Relaxed structures from a DFT study of Mg on Ga's site at the threading mixed (a+c) dislocation in GaN (P63mc)

They can include metastable forms and reference structures, such as a clean host or a free molecule. Learned potentials proposed many of the starting structures, and made any amorphous part.

The defect in the dipole's cell (Ga335MgN336, charge -1), relaxed in r2SCAN:
672
Lattice="19.2073 -19.3712 2.4399 18.9034 19.3712 -3.2153 0 0 10.3674" pbc="T T T"
N 16.953 11.995 -1.868
N 21.708 9.215 -1.774
N 20.168 11.984 -1.758
N 23.335 11.995 -1.793
N 15.48 14.843 -1.815
N 18.728 14.768 -1.661
Ga 13.675 10.17 -1.553
N 21.921 14.762 -1.637
Ga 28.053 7.433 -1.509
Ga 26.454 10.156 -1.371
N 20.63 17.536 -1.435
N 17.456 17.57 -1.448
Ga 16.892 10.12 -1.276
Ga 15.337 12.951 -1.32
Ga 24.916 7.423 -1.198
Ga 23.3 10.158 -1.178
Ga 24.939 12.912 -1.186
Ga 26.623 4.714 -1.119
Ga 18.547 7.351 -1.139
Ga 21.759 7.387 -1.082
Ga 20.114 10.133 -1.148
Ga 18.572 12.9 -1.13
Ga 21.774 12.907 -1.09
Ga 17.154 15.701 -1.004
Ga 20.337 4.613 -0.908
Ga 23.514 4.646 -0.932
Ga 20.358 15.673 -0.941
Ga 28.587 2.088 -0.781
Ga 25.465 1.911 -0.687
Ga 19.082 18.455 -0.719
Ga 35.324 0.995 -0.645
Ga 32.202 1.277 -0.616
Ga 19.145 1.822 -0.617
Ga 22.306 1.865 -0.624
Ga 30.315 -0.505 -0.486
Ga 21.064 -0.927 -0.288
Ga 24.226 -0.889 -0.313
Ga 27.367 -0.81 -0.327
N 7.08 4.641 -0.281
N 32.506 4.781 -0.317
Ga 12.85 0.535 -0.122
Ga 34.126 3.814 -0.113
N 10.352 4.574 -0.112
N 8.861 7.396 -0.063
Ga 26.216 -3.63 0.031
Ga 9.882 0.838 0.031
Ga 3.564 0.92 0.046
Ga 6.73 0.911 0.038
N 31.303 -4.39 0.112
N 10.522 10.208 0.098
Ga 29.488 -3.54 0.245
N 12.117 7.325 0.22
Ga 16.793 -3.802 0.32
Ga 5.441 3.696 0.26
Ga 8.653 3.663 0.33
N 29.532 4.792 0.274
Ga 28.023 -6.373 0.361
N 13.713 4.409 0.403
N 27.972 7.471 0.432
N 13.72 10.182 0.42
Ga 7.209 6.469 0.453
Ga 11.925 3.574 0.558
Ga 10.427 6.414 0.639
N 15.327 7.284 0.592
N 26.403 10.184 0.573
N 15.373 12.967 0.647
Ga 31.271 -6.281 0.722
N 12.2 -4.775 0.724
N 24.888 7.419 0.748
N 16.915 10.123 0.69
Ga 15.397 -6.593 0.832
Ga 31.166 4.082 0.752
N 26.584 4.69 0.824
N 18.563 7.331 0.825
N 20.113 10.134 0.809
N 23.276 10.167 0.772
N 18.572 12.915 0.83
N 24.893 12.946 0.763
N 10.638 -7.438 0.883
N 17.129 4.505 0.932
Ga 29.602 6.6 0.876
N 21.758 7.375 0.872
Ga 12.08 9.208 0.865
N 21.748 12.928 0.864
N 33.485 -1.654 0.996
N 23.52 4.622 1.02
Ga 13.671 6.289 1.017
N 17.133 15.723 0.957
N 20.324 15.703 1.016
N 20.362 4.581 1.053
Ga 28.017 9.27 1.059
Ga 13.69 12.061 1.069
N 7.548 -7.39 1.236
Ga 13.844 -4.073 1.185
Ga 33.132 -3.528 1.245
N 28.64 2.007 1.17
Ga 15.273 9.177 1.188
N 19.044 18.493 1.235
Ga 12.273 -6.592 1.332
N 9.223 -4.667 1.266
N 35.358 1.03 1.314
N 32.238 1.339 1.324
N 19.17 1.779 1.343
N 22.334 1.832 1.333
N 25.495 1.872 1.273
Ga 26.502 6.532 1.318
Ga 24.878 9.249 1.343
Ga 16.93 11.983 1.348
N 30.295 -0.533 1.44
N 16.014 1.634 1.358
Ga 28.189 3.838 1.416
Ga 16.951 6.401 1.406
Ga 18.508 9.2 1.404
Ga 23.338 11.992 1.44
Ga 15.446 14.802 1.397
Ga 10.692 -9.247 1.497
N 6.158 -4.609 1.494
Ga 23.372 6.479 1.524
Ga 21.716 9.225 1.456
Ga 20.155 11.977 1.468
N 11.203 -1.988 1.565
N 24.248 -0.927 1.642
N 27.379 -0.857 1.623
Ga 15.612 3.506 1.595
Ga 20.19 6.45 1.552
Ga 18.701 14.745 1.561
Ga 21.901 14.746 1.592
N 8.058 -1.851 1.683
N 14.768 -1.364 1.71
N 17.907 -1.06 1.728
N 21.086 -0.967 1.67
Ga 35.142 -0.85 1.733
Ga 25.137 3.732 1.691
Ga 9.163 -6.508 1.779
Ga 10.829 -3.827 1.848
N 4.895 -1.833 1.757
N 12.834 0.565 1.807
Ga 18.813 3.651 1.75
Ga 22 3.697 1.776
N 34.149 3.869 1.822
Ga 17.429 17.535 1.777
Ga 20.6 17.514 1.792
Ga 32.113 -0.576 1.885
N 19.877 -3.751 2.025
N 23.036 -3.713 1.951
N 26.246 -3.675 1.993
N 3.594 0.943 2.002
N 6.757 0.938 1.992
N 9.897 0.88 1.983
Ga 27.16 1.033 1.998
Ga 30.359 1.478 2.034
N 23.07 -14.724 2.12
Ga 7.765 -3.711 2.133
Ga 17.674 0.827 2.11
Ga 20.811 0.909 2.085
Ga 23.976 0.95 2.055
Ga 33.849 2.016 2.118
N 19.897 -14.717 2.183
N 21.625 -6.487 2.192
N 24.818 -6.459 2.176
N 29.518 -3.562 2.196
N 5.47 3.719 2.218
N 21.63 -11.978 2.267
N 24.829 -11.968 2.251
N 23.271 -9.224 2.262
N 26.488 -9.196 2.321
N 28.058 -6.398 2.327
N 16.772 -3.883 2.257
Ga 4.628 -3.693 2.252
Ga 14.655 0.574 2.254
N 8.685 3.698 2.293
N 16.76 -14.652 2.365
N 18.472 -11.965 2.424
N 20.093 -9.245 2.359
N 18.474 -6.538 2.374
Ga 19.561 -1.886 2.445
Ga 22.724 -1.84 2.391
Ga 25.89 -1.789 2.389
Ga 29.06 -1.661 2.368
Ga 12.884 -1.411 2.409
Ga 9.707 -1.006 2.385
Ga 6.519 -0.932 2.449
N 7.233 6.488 2.413
Ga 19.6 -18.445 2.516
Ga 16.395 -2.037 2.537
Ga 3.345 -0.923 2.485
N 11.959 3.594 2.516
N 16.934 -9.255 2.618
N 31.057 3.75 2.563
N 10.463 6.43 2.606
Ga 21.469 -15.681 2.718
N 15.318 -11.935 2.746
N 31.339 -6.292 2.7
Ga 21.496 -4.623 2.694
Ga 24.675 -4.582 2.673
Ga 11.564 1.697 2.715
Ga 2.042 1.849 2.726
Ga 8.384 1.816 2.724
Ga 5.21 1.85 2.708
Ga 18.317 -15.667 2.818
Ga 23.22 -12.907 2.85
Ga 23.239 -7.37 2.847
N 15.338 -6.558 2.771
Ga 27.934 -4.491 2.803
N 29.539 6.539 2.816
N 12.116 9.199 2.838
Ga 20.056 -12.917 2.934
Ga 21.695 -10.153 2.937
Ga 24.874 -10.124 2.912
Ga 26.444 -7.324 2.903
Ga 18.39 -4.685 2.861
Ga 7.098 4.614 2.94
Ga 32.669 4.693 2.867
Ga 28.084 -10.111 3.036
N 13.781 -9.237 3.007
Ga 20.089 -7.411 2.952
N 13.725 -3.778 3.001
N 13.733 6.298 2.995
N 27.966 9.243 3.001
N 13.715 12.068 3.043
Ga 18.548 -10.164 3.115
Ga 29.678 -7.269 3.138
Ga 10.358 4.531 3.1
Ga 16.923 -12.882 3.158
N 12.188 -11.887 3.194
Ga 16.966 -7.443 3.234
N 33.113 -3.535 3.196
Ga 8.849 7.381 3.153
N 15.305 9.172 3.16
N 12.211 -6.527 3.272
Ga 15.316 -4.722 3.329
Ga 31.351 -4.416 3.35
N 26.444 6.489 3.263
N 24.848 9.233 3.29
Ga 10.488 10.198 3.31
N 16.953 11.994 3.316
Ga 15.405 -10.151 3.441
N 10.629 -9.203 3.439
N 28.091 3.743 3.355
N 16.976 6.379 3.373
Ga 12.078 7.301 3.429
N 18.522 9.195 3.366
N 21.709 9.214 3.41
N 20.169 11.983 3.426
N 23.336 11.995 3.391
N 15.479 14.841 3.369
N 15.539 3.52 3.53
Ga 29.697 4.745 3.524
N 20.178 6.426 3.51
N 23.336 6.447 3.475
N 18.73 14.764 3.523
N 21.921 14.761 3.546
Ga 13.807 -12.817 3.591
N 25.068 3.678 3.637
Ga 13.757 4.419 3.642
Ga 13.675 10.17 3.63
Ga 13.837 -7.449 3.668
N 9.101 -6.462 3.722
N 35.112 -0.817 3.685
N 18.767 3.62 3.708
N 21.946 3.654 3.73
Ga 28.045 7.445 3.678
N 20.631 17.534 3.749
N 17.46 17.56 3.735
N 10.734 -3.74 3.785
N 32.079 -0.569 3.818
Ga 15.294 7.292 3.802
Ga 26.451 10.16 3.813
Ga 12.26 -10.111 3.864
Ga 16.892 10.12 3.907
Ga 15.336 12.951 3.863
Ga 12.348 -4.731 3.97
N 20.755 0.86 4.039
N 23.908 0.895 4.01
N 27.085 0.971 3.955
N 30.287 1.35 3.968
Ga 18.547 7.351 4.045
Ga 24.914 7.424 3.986
Ga 20.114 10.132 4.036
Ga 23.3 10.158 4.005
Ga 24.938 12.914 3.998
Ga 10.705 -7.419 4.127
N 7.699 -3.66 4.079
N 17.624 0.787 4.06
N 33.845 2.082 4.056
Ga 17.084 4.556 4.145
Ga 26.621 4.716 4.066
Ga 21.758 7.387 4.102
Ga 18.573 12.897 4.054
Ga 21.774 12.906 4.094
N 4.578 -3.654 4.203
Ga 33.464 -1.716 4.222
N 14.618 0.548 4.188
Ga 17.155 15.696 4.18
Ga 20.358 15.672 4.243
N 22.669 -1.892 4.345
N 25.835 -1.848 4.343
N 28.974 -1.76 4.318
N 12.827 -1.33 4.346
N 9.648 -0.954 4.345
Ga 20.337 4.613 4.277
Ga 23.513 4.646 4.253
N 19.508 -1.939 4.4
N 3.298 -0.883 4.439
N 6.464 -0.886 4.405
Ga 28.594 2.088 4.405
N 19.63 -18.419 4.472
Ga 7.575 -7.389 4.476
Ga 9.253 -4.693 4.51
N 16.392 -2.114 4.488
Ga 35.337 0.975 4.547
Ga 25.465 1.911 4.501
Ga 19.081 18.453 4.464
N 21.446 -4.662 4.646
N 24.645 -4.618 4.633
Ga 32.203 1.266 4.568
Ga 15.989 1.71 4.581
Ga 19.145 1.822 4.567
Ga 22.306 1.865 4.56
N 21.497 -15.659 4.671
Ga 6.151 -4.624 4.729
Ga 30.311 -0.503 4.721
N 11.501 1.78 4.674
N 2 1.889 4.68
N 5.17 1.89 4.663
N 8.346 1.864 4.681
N 18.347 -15.638 4.767
N 23.234 -12.89 4.804
N 23.221 -7.385 4.801
N 18.316 -4.739 4.806
N 27.921 -4.544 4.773
Ga 11.15 -2.075 4.798
N 32.586 4.8 4.795
N 20.057 -12.898 4.883
N 21.685 -10.149 4.888
N 24.882 -10.121 4.87
N 20.047 -7.427 4.899
N 26.448 -7.341 4.867
Ga 8.026 -1.885 4.909
Ga 14.738 -1.285 4.947
Ga 21.064 -0.927 4.896
Ga 24.225 -0.889 4.871
Ga 27.366 -0.808 4.86
N 7.082 4.641 4.902
N 28.109 -10.113 5.002
Ga 4.865 -1.855 4.985
Ga 17.887 -0.999 4.95
Ga 34.194 3.781 5.028
N 16.909 -12.85 5.1
N 18.519 -10.157 5.059
N 29.713 -7.289 5.112
Ga 12.851 0.535 5.061
N 10.353 4.574 5.071
N 8.862 7.397 5.121
Ga 18.089 -17.499 5.23
N 16.902 -7.467 5.177
Ga 23.014 -3.677 5.178
Ga 26.217 -3.629 5.214
Ga 9.882 0.838 5.215
Ga 3.566 0.919 5.231
Ga 6.731 0.911 5.221
Ga 23.104 -14.751 5.348
N 15.202 -4.812 5.266
N 31.304 -4.391 5.298
Ga 19.865 -3.712 5.258
N 10.522 10.208 5.282
Ga 19.951 -14.754 5.414
N 15.356 -10.153 5.383
Ga 21.625 -6.462 5.424
Ga 24.802 -6.43 5.402
Ga 29.492 -3.537 5.433
Ga 5.444 3.695 5.444
N 12.118 7.325 5.403
N 13.757 -12.831 5.536
Ga 21.658 -11.99 5.499
Ga 24.837 -11.977 5.477
Ga 23.275 -9.215 5.491
Ga 26.474 -9.189 5.543
Ga 28.023 -6.372 5.545
Ga 16.794 -3.802 5.504
Ga 8.654 3.663 5.514
N 29.56 4.814 5.452
Ga 16.863 -14.697 5.606
Ga 20.119 -9.238 5.595
N 13.764 -7.478 5.609
Ga 18.496 -6.511 5.615
N 13.713 4.409 5.587
Ga 7.21 6.469 5.636
N 27.977 7.474 5.619
N 13.72 10.182 5.604
Ga 18.521 -11.985 5.663
Ga 11.926 3.574 5.742
N 12.198 -10.132 5.804
Ga 10.427 6.414 5.823
N 15.327 7.284 5.775
N 26.403 10.185 5.757
N 15.373 12.968 5.831
Ga 16.982 -9.268 5.857
Ga 31.271 -6.282 5.906
N 12.2 -4.774 5.908
Ga 31.219 4.13 5.906
N 24.89 7.419 5.932
N 16.915 10.123 5.873
N 24.893 12.946 5.947
Ga 15.395 -11.971 5.986
Ga 15.397 -6.591 6.016
N 26.598 4.692 6.007
N 18.564 7.331 6.009
Ga 12.08 9.208 6.049
N 20.113 10.134 5.993
N 23.276 10.167 5.956
N 18.571 12.916 6.014
N 21.748 12.928 6.048
N 10.639 -7.436 6.066
N 17.13 4.505 6.115
Ga 29.609 6.611 6.071
N 21.759 7.375 6.056
N 17.131 15.726 6.141
N 33.482 -1.654 6.183
N 20.364 4.581 6.237
N 23.526 4.622 6.204
Ga 13.671 6.29 6.201
Ga 28.018 9.274 6.245
N 20.323 15.704 6.2
Ga 13.841 -9.274 6.252
N 28.641 2.009 6.344
Ga 13.69 12.062 6.252
Ga 12.268 -11.934 6.441
N 7.548 -7.387 6.419
N 9.223 -4.666 6.45
Ga 13.844 -4.071 6.369
Ga 33.131 -3.525 6.429
Ga 15.274 9.177 6.372
N 19.043 18.495 6.418
Ga 12.274 -6.589 6.516
N 35.38 1 6.5
N 32.262 1.319 6.501
N 16.014 1.634 6.542
N 19.171 1.779 6.526
N 22.335 1.832 6.517
N 25.497 1.872 6.458
Ga 26.505 6.533 6.502
Ga 24.879 9.249 6.527
Ga 16.93 11.984 6.532
N 30.292 -0.534 6.627
Ga 28.211 3.841 6.597
Ga 16.951 6.401 6.59
Ga 18.508 9.2 6.588
Ga 21.716 9.225 6.64
Ga 23.338 11.992 6.624
Ga 15.444 14.803 6.58
Ga 10.691 -9.243 6.681
N 6.158 -4.608 6.678
N 11.203 -1.988 6.748
Ga 20.19 6.451 6.736
Ga 23.374 6.479 6.708
Ga 20.155 11.977 6.652
Ga 18.699 14.747 6.744
N 24.247 -0.927 6.826
N 27.378 -0.858 6.808
Ga 15.613 3.506 6.779
Ga 21.9 14.747 6.775
N 8.058 -1.851 6.866
N 4.896 -1.833 6.941
N 14.768 -1.364 6.893
N 17.907 -1.06 6.912
N 21.086 -0.967 6.853
Ga 35.142 -0.864 6.919
Ga 18.815 3.651 6.934
Ga 25.148 3.732 6.873
N 34.217 3.814 6.905
Ga 9.163 -6.507 6.962
Ga 10.829 -3.826 7.032
N 12.834 0.565 6.991
Ga 22.003 3.697 6.959
Ga 17.426 17.541 6.961
Ga 20.598 17.515 6.976
N 23.036 -3.713 7.135
Ga 32.096 -0.563 7.072
N 18.049 -17.453 7.183
N 19.877 -3.751 7.209
N 26.245 -3.675 7.176
N 3.596 0.942 7.186
N 6.758 0.938 7.176
N 9.898 0.88 7.167
Ga 23.978 0.951 7.238
Ga 27.175 1.035 7.176
N 23.075 -14.723 7.303
Ga 7.765 -3.711 7.317
Ga 17.674 0.827 7.294
Ga 20.812 0.909 7.269
Ga 30.417 1.655 7.252
Ga 33.871 2.016 7.278
N 19.91 -14.717 7.363
N 21.634 -11.977 7.45
N 24.83 -11.968 7.435
N 23.271 -9.224 7.445
N 21.625 -6.487 7.376
N 24.818 -6.459 7.359
N 16.772 -3.883 7.441
Ga 4.628 -3.692 7.435
N 29.52 -3.567 7.385
Ga 14.655 0.574 7.438
N 5.474 3.719 7.402
N 16.806 -14.641 7.536
N 20.096 -9.244 7.542
N 26.488 -9.197 7.505
N 28.058 -6.399 7.51
Ga 29.066 -1.656 7.546
N 8.686 3.698 7.477
N 18.479 -11.963 7.607
N 18.475 -6.537 7.558
Ga 19.561 -1.885 7.629
Ga 22.724 -1.84 7.575
Ga 25.89 -1.789 7.572
Ga 12.884 -1.41 7.593
Ga 9.706 -1.006 7.569
Ga 6.519 -0.932 7.633
N 7.234 6.488 7.597
Ga 19.605 -18.448 7.701
Ga 16.395 -2.037 7.721
Ga 3.345 -0.923 7.668
N 11.96 3.594 7.7
N 30.999 3.632 7.667
N 16.938 -9.252 7.799
N 10.464 6.43 7.79
Ga 21.477 -15.682 7.902
N 15.339 -11.926 7.925
N 31.338 -6.292 7.884
Ga 21.496 -4.622 7.878
Ga 24.674 -4.582 7.857
Ga 11.564 1.697 7.899
Ga 2.043 1.849 7.909
Ga 8.385 1.816 7.908
Ga 5.211 1.85 7.892
Ga 18.341 -15.668 8.011
Ga 23.223 -12.907 8.034
Ga 23.24 -7.37 8.03
N 15.338 -6.558 7.955
Ga 18.391 -4.684 8.045
Ga 27.933 -4.493 7.986
N 29.55 6.516 8.009
N 12.116 9.199 8.022
Ga 20.061 -12.917 8.118
Ga 21.697 -10.153 8.12
Ga 24.875 -10.124 8.095
Ga 20.089 -7.41 8.136
Ga 26.444 -7.325 8.086
Ga 7.1 4.614 8.124
Mg 32.709 4.612 8.065
Ga 28.084 -10.111 8.22
N 13.784 -9.238 8.193
N 13.725 -3.778 8.185
N 13.734 6.298 8.179
N 27.968 9.236 8.186
N 13.715 12.069 8.227
Ga 18.55 -10.162 8.298
Ga 29.678 -7.269 8.322
Ga 10.359 4.531 8.284
Ga 8.85 7.381 8.337
N 15.305 9.173 8.344
Ga 16.936 -12.883 8.352
N 12.194 -11.887 8.373
Ga 16.967 -7.441 8.418
N 33.111 -3.534 8.381
N 26.445 6.487 8.446
N 12.212 -6.527 8.456
Ga 15.316 -4.722 8.513
Ga 31.345 -4.413 8.529
N 28.087 3.737 8.539
N 18.522 9.195 8.55
N 24.849 9.232 8.473
Ga 10.488 10.199 8.494
Ga 15.413 -10.145 8.631
N 10.632 -9.204 8.622
N 16.977 6.379 8.556
Ga 12.078 7.301 8.613
N 15.539 3.52 8.713
Ga 29.727 4.706 8.692
N 20.178 6.426 8.693
N 23.336 6.447 8.658
Ga 13.833 -12.792 8.79
N 25.067 3.678 8.82
Ga 13.757 4.419 8.825
Ga 13.837 -7.449 8.853
N 9.102 -6.462 8.906
N 35.107 -0.811 8.873
N 18.767 3.62 8.892
N 21.946 3.654 8.913
N 10.734 -3.74 8.968
N 32.082 -0.561 9.01
Ga 15.294 7.292 8.986
Ga 12.263 -10.112 9.054
N 27.085 0.968 9.139
Ga 12.348 -4.731 9.154
N 17.624 0.787 9.243
N 20.755 0.86 9.222
N 23.907 0.894 9.194
N 30.286 1.353 9.176
N 33.831 2.116 9.241
Ga 10.706 -7.419 9.311
N 7.699 -3.66 9.263
Ga 17.084 4.556 9.328
N 4.578 -3.653 9.387
Ga 33.462 -1.717 9.4
N 14.618 0.548 9.372
N 22.669 -1.892 9.529
N 25.835 -1.85 9.527
N 28.977 -1.762 9.504
N 12.827 -1.329 9.529
N 9.648 -0.954 9.529
N 19.508 -1.938 9.583
N 3.297 -0.883 9.623
N 6.463 -0.885 9.589
N 19.637 -18.423 9.656
Ga 7.575 -7.388 9.66
Ga 9.253 -4.693 9.693
N 16.392 -2.114 9.671
N 21.446 -4.662 9.83
N 24.644 -4.619 9.816
Ga 15.989 1.71 9.764
N 5.169 1.89 9.847
N 21.505 -15.66 9.855
Ga 6.15 -4.624 9.913
N 11.501 1.78 9.858
N 1.997 1.889 9.864
N 8.346 1.864 9.865
N 18.37 -15.641 9.957
N 23.235 -12.889 9.988
N 23.221 -7.385 9.985
N 18.316 -4.739 9.99
N 27.919 -4.546 9.957
Ga 11.15 -2.075 9.982
N 20.06 -12.897 10.067
N 21.686 -10.148 10.071
N 24.882 -10.121 10.053
N 20.047 -7.428 10.083
N 26.448 -7.342 10.05
Ga 8.026 -1.885 10.093
Ga 14.738 -1.285 10.131
Ga 17.887 -0.999 10.134
N 18.52 -10.159 10.243
N 28.109 -10.113 10.186
Ga 4.865 -1.854 10.169
N 16.912 -12.86 10.292
N 29.713 -7.289 10.296
Ga 18.092 -17.501 10.409
N 16.903 -7.467 10.361
Ga 19.864 -3.712 10.442
Ga 23.014 -3.678 10.362
Ga 23.108 -14.751 10.532
N 15.202 -4.813 10.45
Ga 19.959 -14.753 10.601
N 15.363 -10.153 10.571
Ga 21.625 -6.462 10.608
Ga 24.802 -6.43 10.585
N 13.754 -12.822 10.697
Ga 21.659 -11.99 10.683
Ga 24.838 -11.977 10.66
Ga 23.276 -9.214 10.675
Ga 26.474 -9.189 10.727
Ga 16.849 -14.72 10.775
Ga 18.519 -11.989 10.846
Ga 20.119 -9.24 10.779
N 13.764 -7.48 10.793
Ga 18.496 -6.511 10.798
N 12.193 -10.135 10.992
Ga 16.983 -9.27 11.043
Ga 15.375 -11.986 11.163
Ga 13.84 -9.28 11.432
Ga 12.291 -11.954 11.613
N 18.044 -17.452 12.365
